Relaxed surfaces of CaIn2SnN4 (I-42m)

Miller indices refer to the conventional cell with roughly a = 5.1 Å, c = 9.8 Å. A slab's termination, or an adsorbate's site, needn't be the most stable one. Unless it was free, the lattice is the bulk crystal's, which may come from another functional.

A (100) slab (5 Ca, 10 In, 20 N and 5 Sn atoms), relaxed in r2SCAN:
40
Lattice="5.1759 0 0 0 9.5747 0 0 0 28.1833" pbc="T T F"
N 3.029 0.359 7.463
N 2.147 9.215 7.463
Sn 0 4.787 8.773
Ca 0 0 8.86
In 2.362 2.712 8.945
In 2.814 6.863 8.945
N 4.013 3.554 10.099
N 1.163 6.021 10.099
N 1.345 1.184 10.274
N 3.831 8.391 10.274
Sn 2.588 0 11.457
In 5.154 2.376 11.512
Ca 2.588 4.787 11.547
In 0.022 7.198 11.512
N 3.748 1.205 12.676
N 1.428 8.37 12.676
N 1.179 3.548 12.917
N 3.997 6.027 12.917
Ca 0 0 14.092
In 2.588 2.371 14.092
Sn 0 4.787 14.092
In 2.588 7.203 14.092
N 3.997 3.548 15.267
N 1.179 6.027 15.267
N 1.428 1.205 15.507
N 3.748 8.37 15.507
Ca 2.588 4.787 16.636
Sn 2.588 0 16.726
In 0.022 2.376 16.671
In 5.154 7.198 16.671
N 3.831 1.184 17.909
N 1.345 8.391 17.909
N 1.163 3.554 18.084
N 4.013 6.021 18.084
In 2.814 2.712 19.238
In 2.362 6.863 19.238
Ca 0 0 19.323
Sn 0 4.787 19.411
N 2.147 0.359 20.721
N 3.029 9.215 20.721
